Relaxed structures from a DFT study of the C vacancy at the C core of the Lomer edge dislocation in SiC (F-43m)

They can include metastable forms and reference structures, such as a clean host or a free molecule. Learned potentials proposed many of the starting structures, and made any amorphous part.

The defect in the dipole's cell (C279Si280, charge -1, net moment 1 μB), relaxed in r2SCAN:
559
Lattice="15.3561 -15.482 -1.5404 15.3562 15.482 1.5401 0 0 12.3218" pbc="T T T"
Si 15.308 -13.821 0
C 13.907 -12.655 0
C 16.963 -12.725 0
Si 15.745 -9.394 0.001
Si 18.824 -9.44 0.001
Si 12.733 -9.32 0.002
Si 9.719 -9.218 0.003
C 20.429 -8.354 0
C 14.275 -8.261 0.002
C 17.312 -8.301 0.002
C 8.176 -8.206 0.003
C 11.263 -8.213 0.002
Si 6.65 -5.163 0
Si 9.728 -5.162 0.001
Si 12.744 -5.064 0.003
Si 15.752 -4.962 0.012
Si 18.832 -4.94 0.002
Si 21.979 -4.893 -0.006
Si 25.129 -4.896 -0.007
C 8.189 -4.177 0
C 5.179 -4.059 0
C 11.2 -4.058 0
C 14.174 -3.895 0.005
C 17.242 -3.826 0.021
C 20.362 -3.809 -0.009
C 26.754 -3.798 -0.002
C 23.57 -3.727 -0.013
Si 7.04 -1.039 0
Si 9.341 -1.039 0
Si 4.178 -0.677 0
Si 12.207 -0.674 0.002
Si 1.125 -0.583 0
Si 15.268 -0.57 0.009
Si 18.381 -0.515 0.008
Si 28.732 -0.518 0
Si 21.581 -0.397 0.002
Si 25.537 -0.375 0.001
C 15.065 -14.907 1.54
Si 14.066 -11.566 1.54
Si 17.118 -11.631 1.54
C 18.755 -10.561 1.54
C 15.658 -10.489 1.54
C 12.667 -10.379 1.54
Si 8.183 -7.189 1.54
Si 11.272 -7.187 1.541
Si 14.294 -7.186 1.542
Si 17.33 -7.183 1.542
Si 20.437 -7.202 1.541
Si 23.545 -7.212 1.54
C 6.639 -6.178 1.54
C 9.732 -6.18 1.54
C 12.78 -6.115 1.541
C 15.798 -6.068 1.545
C 18.875 -6.07 1.542
C 21.996 -6.044 1.539
Si 8.192 -3.174 1.54
Si 5.253 -3.017 1.54
Si 11.135 -3.013 1.54
Si 14.07 -2.801 1.546
Si 20.311 -2.673 1.525
Si 26.84 -2.674 1.539
Si 23.575 -2.571 1.52
C 6.773 -2.05 1.54
C 9.608 -2.049 1.54
C 3.931 -1.758 1.54
C 12.456 -1.755 1.541
C 15.496 -1.647 1.55
C 21.885 -1.565 1.496
C 28.534 -1.615 1.54
C 25.331 -1.496 1.536
Si 6.234 1.437 1.54
Si 10.133 1.436 1.541
Si 3.044 1.598 1.54
Si 13.311 1.61 1.543
Si 19.271 1.75 1.499
Si 27.637 1.753 1.541
Si 24.808 2.066 1.546
C 8.175 2.409 1.54
C 4.775 2.654 1.54
C 11.576 2.663 1.539
C 14.716 2.795 1.528
C 17.74 2.893 1.516
C 26.367 3.036 1.542
C 23.502 3.288 1.546
Si 6.617 5.945 1.54
Si 9.746 5.944 1.539
Si 12.891 6.045 1.538
Si 15.968 6.093 1.537
Si 18.986 6.159 1.541
Si 21.988 6.258 1.545
C 8.184 7.106 1.539
C 11.292 7.13 1.539
C 14.406 7.185 1.538
C 17.449 7.218 1.539
C 20.455 7.271 1.541
Si 18.997 10.409 1.54
Si 12.912 10.531 1.539
Si 16 10.492 1.54
C 14.519 11.621 1.54
C 17.568 11.575 1.54
Si 17.167 -2.681 1.576
C 18.684 -1.559 1.554
Si 16.363 1.695 1.557
Si 22.215 2.028 1.554
C 20.641 2.969 1.571
Si 15.308 -13.821 3.08
C 13.907 -12.655 3.08
C 16.964 -12.726 3.08
Si 15.746 -9.394 3.08
Si 18.825 -9.44 3.08
Si 12.734 -9.32 3.079
Si 9.719 -9.218 3.077
C 20.43 -8.354 3.08
C 14.275 -8.261 3.08
C 17.313 -8.301 3.08
C 8.176 -8.206 3.078
C 11.263 -8.213 3.079
Si 6.651 -5.162 3.08
Si 9.73 -5.162 3.08
Si 12.746 -5.063 3.08
Si 15.757 -4.96 3.08
Si 18.843 -4.931 3.08
Si 21.984 -4.885 3.08
Si 25.128 -4.889 3.081
C 8.19 -4.177 3.08
C 5.18 -4.059 3.08
C 11.202 -4.058 3.08
C 14.179 -3.896 3.08
C 17.249 -3.83 3.08
C 20.374 -3.792 3.08
C 26.756 -3.797 3.08
C 23.571 -3.712 3.08
Si 7.039 -1.041 3.08
Si 9.337 -1.04 3.081
Si 4.178 -0.677 3.08
Si 12.2 -0.67 3.081
Si 1.125 -0.583 3.081
Si 21.585 -0.554 3.08
Si 15.292 -0.531 3.08
Si 28.731 -0.519 3.08
Si 25.532 -0.386 3.08
Si 18.954 -0.263 3.081
C 5.897 0.376 3.08
C 10.465 0.38 3.081
C 2.798 0.514 3.08
C 13.551 0.532 3.081
C 16.574 0.707 3.08
C 27.323 0.666 3.08
C 22.675 1.002 3.08
C 24.344 1.035 3.08
Si 8.178 3.578 3.08
Si 4.902 3.761 3.08
Si 11.452 3.766 3.08
Si 14.577 3.866 3.081
Si 17.618 3.942 3.08
Si 20.573 4.064 3.08
Si 26.464 4.09 3.08
Si 23.518 4.262 3.08
C 6.589 4.783 3.081
C 9.766 4.785 3.08
C 12.948 4.935 3.081
C 16.037 5.013 3.08
C 19.038 5.106 3.08
C 21.985 5.243 3.08
C 25.053 5.252 3.08
Si 11.294 8.276 3.08
Si 14.401 8.291 3.08
Si 17.441 8.285 3.08
Si 20.456 8.292 3.08
C 9.748 9.438 3.079
C 12.863 9.407 3.08
C 15.942 9.4 3.08
C 18.952 9.363 3.08
Si 14.639 12.722 3.08
Si 17.693 12.66 3.08
C 16.269 13.811 3.08
C 15.066 -14.907 4.621
Si 14.068 -11.565 4.62
Si 17.119 -11.631 4.62
C 18.756 -10.561 4.62
C 15.66 -10.489 4.62
C 12.67 -10.378 4.619
Si 8.184 -7.19 4.618
Si 11.273 -7.188 4.618
Si 14.294 -7.186 4.618
Si 17.331 -7.183 4.618
Si 20.438 -7.202 4.62
Si 23.546 -7.212 4.622
C 6.641 -6.178 4.62
C 9.732 -6.18 4.619
C 12.78 -6.115 4.619
C 15.798 -6.068 4.616
C 18.875 -6.07 4.618
C 21.997 -6.044 4.622
Si 8.192 -3.174 4.621
Si 5.253 -3.017 4.621
Si 11.134 -3.014 4.621
Si 14.07 -2.801 4.615
Si 17.167 -2.682 4.585
Si 20.311 -2.673 4.636
Si 26.84 -2.673 4.621
Si 23.575 -2.571 4.641
C 6.773 -2.05 4.621
C 9.608 -2.049 4.621
C 3.932 -1.759 4.621
C 12.455 -1.755 4.62
C 15.496 -1.647 4.611
C 18.684 -1.559 4.607
C 28.534 -1.615 4.621
C 25.331 -1.496 4.624
Si 6.234 1.437 4.621
Si 10.133 1.437 4.62
Si 3.045 1.598 4.621
Si 13.311 1.61 4.618
Si 16.363 1.695 4.604
Si 27.637 1.752 4.62
Si 22.215 2.028 4.607
Si 24.808 2.066 4.614
C 8.175 2.409 4.621
C 4.775 2.654 4.621
C 11.575 2.663 4.622
C 14.716 2.795 4.634
C 17.74 2.893 4.644
C 20.64 2.968 4.589
C 26.367 3.036 4.618
C 23.502 3.288 4.614
Si 6.618 5.945 4.621
Si 9.746 5.945 4.621
Si 12.891 6.045 4.623
Si 15.968 6.094 4.624
Si 18.986 6.159 4.62
Si 21.988 6.258 4.615
C 8.185 7.107 4.621
C 11.292 7.131 4.622
C 14.407 7.185 4.622
C 17.449 7.218 4.621
C 20.455 7.271 4.62
Si 18.998 10.409 4.62
Si 12.913 10.531 4.621
Si 16.001 10.492 4.621
C 14.52 11.621 4.621
C 17.569 11.575 4.621
C 21.885 -1.565 4.665
Si 19.27 1.75 4.662
Si 15.752 -4.962 6.149
C 17.242 -3.826 6.14
Si 20.582 4.064 6.145
C 21.993 5.242 6.148
Si 15.312 -13.821 6.161
C 13.914 -12.653 6.161
C 16.966 -12.725 6.161
Si 15.747 -9.393 6.159
Si 18.825 -9.44 6.16
Si 12.736 -9.319 6.159
Si 9.722 -9.218 6.156
C 20.43 -8.354 6.16
C 14.276 -8.26 6.158
C 17.313 -8.301 6.159
C 8.18 -8.207 6.156
C 11.265 -8.212 6.158
Si 6.651 -5.164 6.161
Si 9.728 -5.165 6.16
Si 12.743 -5.065 6.158
Si 18.832 -4.94 6.158
Si 21.98 -4.893 6.167
Si 25.129 -4.895 6.168
C 8.189 -4.178 6.161
C 5.18 -4.06 6.161
C 11.199 -4.06 6.161
C 14.174 -3.896 6.156
C 20.362 -3.809 6.17
C 26.754 -3.797 6.163
C 23.57 -3.726 6.174
Si 7.04 -1.039 6.161
Si 9.341 -1.04 6.161
Si 4.178 -0.677 6.161
Si 12.207 -0.674 6.159
Si 1.125 -0.583 6.161
Si 15.268 -0.57 6.152
Si 18.381 -0.515 6.153
Si 28.732 -0.518 6.161
Si 21.581 -0.397 6.158
Si 25.537 -0.375 6.16
C 5.897 0.377 6.161
C 10.477 0.378 6.16
C 2.798 0.514 6.161
C 13.578 0.523 6.158
C 16.672 0.594 6.152
C 19.774 0.671 6.188
C 27.326 0.669 6.161
C 22.726 1.051 6.164
C 24.359 1.057 6.161
Si 8.18 3.578 6.161
Si 4.903 3.761 6.161
Si 11.458 3.765 6.162
Si 14.585 3.867 6.166
Si 17.625 3.944 6.175
Si 26.469 4.091 6.157
Si 23.527 4.264 6.151
C 6.59 4.782 6.161
C 9.77 4.784 6.162
C 12.953 4.934 6.167
C 16.043 5.015 6.172
C 19.046 5.106 6.16
C 25.059 5.254 6.155
Si 11.294 8.276 6.162
Si 14.402 8.292 6.163
Si 17.443 8.285 6.161
Si 20.458 8.292 6.159
C 9.748 9.438 6.163
C 12.864 9.407 6.162
C 15.943 9.4 6.161
C 18.954 9.363 6.161
Si 14.639 12.722 6.161
Si 17.693 12.66 6.161
C 16.27 13.811 6.161
C 15.066 -14.907 7.701
Si 14.072 -11.564 7.701
Si 17.12 -11.63 7.701
C 18.756 -10.56 7.701
C 15.662 -10.487 7.701
C 12.675 -10.374 7.701
Si 8.183 -7.195 7.701
Si 11.271 -7.19 7.7
Si 14.292 -7.187 7.697
Si 17.326 -7.186 7.699
Si 20.434 -7.205 7.701
Si 23.545 -7.215 7.703
C 6.641 -6.18 7.701
C 9.73 -6.184 7.701
C 12.777 -6.117 7.699
C 15.794 -6.069 7.694
C 18.868 -6.074 7.7
C 21.993 -6.048 7.705
Si 8.19 -3.175 7.701
Si 5.252 -3.017 7.701
Si 11.128 -3.016 7.701
Si 14.049 -2.814 7.699
Si 17.107 -2.75 7.696
Si 20.262 -2.676 7.702
Si 26.832 -2.672 7.701
Si 23.549 -2.555 7.702
C 6.773 -2.049 7.701
C 9.605 -2.049 7.701
C 3.931 -1.759 7.701
C 12.448 -1.757 7.701
C 15.471 -1.663 7.698
C 18.568 -1.612 7.704
C 28.53 -1.614 7.701
C 21.78 -1.497 7.707
C 25.318 -1.488 7.702
Si 6.234 1.436 7.701
Si 10.144 1.434 7.7
Si 3.046 1.598 7.701
Si 13.331 1.6 7.699
Si 16.42 1.664 7.695
Si 19.438 1.758 7.707
Si 27.646 1.755 7.701
Si 22.248 2.072 7.698
Si 24.828 2.077 7.699
C 8.18 2.409 7.701
C 4.777 2.655 7.701
C 11.592 2.658 7.701
C 14.759 2.766 7.701
C 17.811 2.84 7.703
C 20.699 3.045 7.702
C 26.383 3.043 7.701
C 23.538 3.311 7.7
Si 6.619 5.945 7.701
Si 9.749 5.944 7.702
Si 12.895 6.045 7.704
Si 15.973 6.095 7.706
Si 18.992 6.16 7.7
Si 21.993 6.257 7.693
C 8.186 7.106 7.702
C 11.295 7.13 7.704
C 14.41 7.186 7.705
C 17.453 7.219 7.702
C 20.461 7.271 7.699
Si 18.999 10.408 7.701
Si 12.912 10.532 7.702
Si 16.001 10.493 7.701
C 14.519 11.621 7.701
C 17.57 11.575 7.701
Si 15.312 -13.82 9.241
C 13.914 -12.653 9.241
C 16.966 -12.725 9.241
Si 15.746 -9.393 9.242
Si 18.824 -9.441 9.241
Si 12.736 -9.318 9.243
Si 9.722 -9.218 9.245
C 20.428 -8.356 9.241
C 14.277 -8.257 9.242
C 17.311 -8.301 9.241
C 8.18 -8.207 9.246
C 11.265 -8.212 9.243
Si 6.65 -5.164 9.241
Si 9.725 -5.165 9.241
Si 12.737 -5.069 9.241
Si 15.737 -4.98 9.241
Si 18.821 -4.948 9.241
Si 21.968 -4.889 9.241
Si 25.123 -4.889 9.241
C 8.188 -4.178 9.241
C 5.18 -4.06 9.241
C 11.196 -4.06 9.241
C 14.166 -3.901 9.241
C 17.219 -3.856 9.241
C 20.344 -3.8 9.241
C 26.749 -3.795 9.241
C 23.549 -3.707 9.241
Si 7.04 -1.039 9.241
Si 9.34 -1.039 9.241
Si 4.178 -0.677 9.241
Si 12.204 -0.676 9.241
Si 1.125 -0.583 9.241
Si 15.257 -0.578 9.241
Si 18.359 -0.517 9.241
Si 28.732 -0.518 9.241
Si 21.552 -0.376 9.241
Si 25.535 -0.372 9.241
C 5.897 0.377 9.241
C 10.479 0.377 9.241
C 2.798 0.515 9.241
C 13.578 0.519 9.241
C 16.667 0.582 9.241
C 19.76 0.672 9.241
C 27.326 0.67 9.241
C 22.722 1.06 9.241
C 24.36 1.061 9.241
Si 8.184 3.576 9.241
Si 4.904 3.761 9.241
Si 11.466 3.761 9.241
Si 14.606 3.853 9.241
Si 17.652 3.921 9.241
Si 20.605 4.097 9.241
Si 26.476 4.096 9.241
Si 23.539 4.276 9.241
C 6.592 4.782 9.241
C 9.775 4.78 9.241
C 12.967 4.925 9.241
C 16.062 5 9.241
C 19.052 5.109 9.241
C 22.011 5.263 9.241
C 25.069 5.262 9.241
Si 11.294 8.275 9.244
Si 14.402 8.295 9.242
Si 17.445 8.286 9.241
Si 20.46 8.29 9.241
C 9.748 9.435 9.245
C 12.862 9.409 9.242
C 15.944 9.401 9.241
C 18.956 9.362 9.241
Si 14.636 12.722 9.241
Si 17.692 12.66 9.241
C 16.268 13.811 9.241
C 15.066 -14.907 10.781
Si 14.068 -11.565 10.782
Si 17.119 -11.631 10.782
C 18.755 -10.56 10.782
C 15.66 -10.488 10.782
C 12.67 -10.377 10.783
Si 8.183 -7.191 10.784
Si 11.271 -7.188 10.784
Si 14.292 -7.186 10.786
Si 17.326 -7.186 10.783
Si 20.434 -7.205 10.781
Si 23.544 -7.216 10.779
C 6.64 -6.179 10.782
C 9.731 -6.181 10.783
C 12.778 -6.115 10.784
C 15.794 -6.068 10.789
C 18.868 -6.074 10.783
C 21.993 -6.048 10.778
Si 8.189 -3.175 10.781
Si 5.252 -3.017 10.781
Si 11.128 -3.015 10.782
Si 14.049 -2.814 10.784
Si 17.107 -2.75 10.786
Si 20.262 -2.676 10.781
Si 26.832 -2.672 10.782
Si 23.549 -2.556 10.781
C 6.773 -2.049 10.781
C 9.605 -2.049 10.781
C 3.931 -1.759 10.782
C 12.448 -1.757 10.782
C 15.471 -1.663 10.784
C 18.568 -1.612 10.779
C 28.53 -1.614 10.781
C 21.78 -1.496 10.775
C 25.319 -1.488 10.781
Si 6.234 1.436 10.782
Si 10.144 1.434 10.782
Si 3.046 1.598 10.782
Si 13.331 1.6 10.784
Si 16.42 1.664 10.787
Si 19.438 1.758 10.775
Si 27.646 1.755 10.782
Si 22.248 2.072 10.784
Si 24.828 2.077 10.783
C 8.18 2.409 10.782
C 4.776 2.655 10.782
C 11.592 2.658 10.782
C 14.759 2.766 10.781
C 17.811 2.84 10.78
C 20.699 3.045 10.78
C 26.383 3.043 10.782
C 23.538 3.311 10.782
Si 6.618 5.944 10.781
Si 9.749 5.942 10.781
Si 12.896 6.043 10.779
Si 15.973 6.095 10.776
Si 18.992 6.16 10.782
Si 21.993 6.257 10.789
C 8.186 7.103 10.781
C 11.296 7.127 10.78
C 14.41 7.185 10.778
C 17.453 7.219 10.781
C 20.461 7.271 10.783
Si 18.998 10.409 10.781
Si 12.909 10.533 10.782
Si 16 10.493 10.781
C 14.517 11.621 10.782
C 17.569 11.575 10.781
C 5.897 0.377 12.322
C 10.477 0.378 12.323
C 2.798 0.515 12.322
C 13.578 0.523 12.324
C 16.672 0.594 12.33
C 19.774 0.671 12.295
C 27.326 0.669 12.321
C 22.726 1.051 12.318
C 24.359 1.057 12.321
Si 8.18 3.577 12.322
Si 4.902 3.761 12.322
Si 11.458 3.765 12.321
Si 14.585 3.867 12.317
Si 17.625 3.944 12.308
Si 20.582 4.064 12.337
Si 26.469 4.092 12.325
Si 23.527 4.264 12.331
C 6.59 4.782 12.322
C 9.77 4.782 12.321
C 12.954 4.933 12.316
C 16.043 5.015 12.31
C 19.046 5.106 12.322
C 21.993 5.242 12.334
C 25.059 5.255 12.327
Si 11.295 8.274 12.319
Si 14.402 8.292 12.32
Si 17.442 8.285 12.321
Si 20.458 8.292 12.323
C 9.748 9.434 12.318
C 12.862 9.407 12.32
C 15.943 9.4 12.321
C 18.954 9.363 12.322
Si 14.636 12.722 12.322
Si 17.692 12.66 12.322
C 16.268 13.811 12.322
